Relaxed structures from a DFT study of the etch step (*Ge)2GeCl2 → the surface without it + GeCl2(g) (GeCl2 leaving; once the site has reacted with 1 HCl) on Ge(100)-(2×1), with one Cl on each dimer atom

They can include metastable forms and reference structures, such as a clean host or a free molecule. Learned potentials proposed many of the starting structures, and made any amorphous part.

A slab (Cl7Ge55H17), relaxed in r2SCAN+rVV10 with the first 32 atoms held:
79
Lattice="11.3135 0 0 0 11.3135 0 0 0 27.5" pbc="T T F"
H 3.676 0.848 6.005
H 9.331 0.846 6
H 4.809 1.98 6.005
H 10.467 1.982 6
H 0.846 3.674 6
H 6.505 3.676 6.005
H 1.982 4.811 6
H 7.637 4.809 6.005
H 3.674 6.503 6
H 9.333 6.505 6.005
H 4.811 7.639 6
H 10.465 7.637 6.005
H 0.848 9.333 6.005
H 6.503 9.331 6
H 1.98 10.465 6.005
H 7.639 10.467 6
Ge 2.828 0 6.937
Ge 8.485 0 6.937
Ge 0 2.828 6.937
Ge 5.657 2.828 6.937
Ge 2.828 5.657 6.937
Ge 8.485 5.657 6.937
Ge 0 8.485 6.937
Ge 5.657 8.485 6.937
Ge 1.414 1.414 8.351
Ge 7.071 1.414 8.351
Ge 4.243 4.243 8.351
Ge 9.899 4.243 8.351
Ge 1.414 7.071 8.351
Ge 7.071 7.071 8.351
Ge 4.243 9.899 8.351
Ge 9.899 9.899 8.351
Ge 8.53 2.783 9.739
Ge 5.626 5.687 9.749
Ge 11.298 0.015 9.756
Ge 2.819 2.845 9.753
Ge 0.013 5.639 9.783
Ge 2.823 8.491 9.751
Ge 8.469 8.495 9.753
Ge 5.674 11.301 9.783
Ge 7.089 4.225 11.017
Ge 4.246 1.446 11.13
Ge 9.867 7.068 11.13
Ge 1.399 9.915 11.124
Ge 9.92 1.393 11.247
Ge 1.439 4.224 11.245
Ge 4.211 7.103 11.209
Ge 7.09 9.874 11.245
Ge 2.821 0.034 12.501
Ge 5.694 2.91 12.471
Ge 8.404 5.619 12.471
Ge 11.28 8.493 12.501
Ge 0.034 2.808 12.697
Ge 2.863 5.657 12.684
Ge 5.657 8.45 12.684
Ge 8.506 11.28 12.697
Ge 7.032 1.477 13.937
Ge 9.837 4.282 13.937
Ge 4.614 4.499 14.018
Ge 6.814 6.7 14.018
Ge 1.34 7.105 13.985
Ge 4.209 9.974 13.985
Ge 1.536 1.412 14.093
Ge 9.901 9.777 14.093
Ge 5.179 0.56 15.223
Ge 10.754 6.135 15.223
Ge 2.364 8.95 15.209
Ge 3.533 2.5 15.252
Ge 8.316 2.998 15.317
Ge 8.814 7.781 15.252
Ge 0.586 10.727 15.343
H 7.439 3.875 16.22
Cl 9.535 1.778 16.618
Cl 5.764 0.079 17.242
Cl 11.236 5.549 17.242
Cl 2.988 8.325 17.177
Cl 2.989 2.872 17.305
Cl 8.442 8.325 17.305
Cl 0.401 10.912 17.483
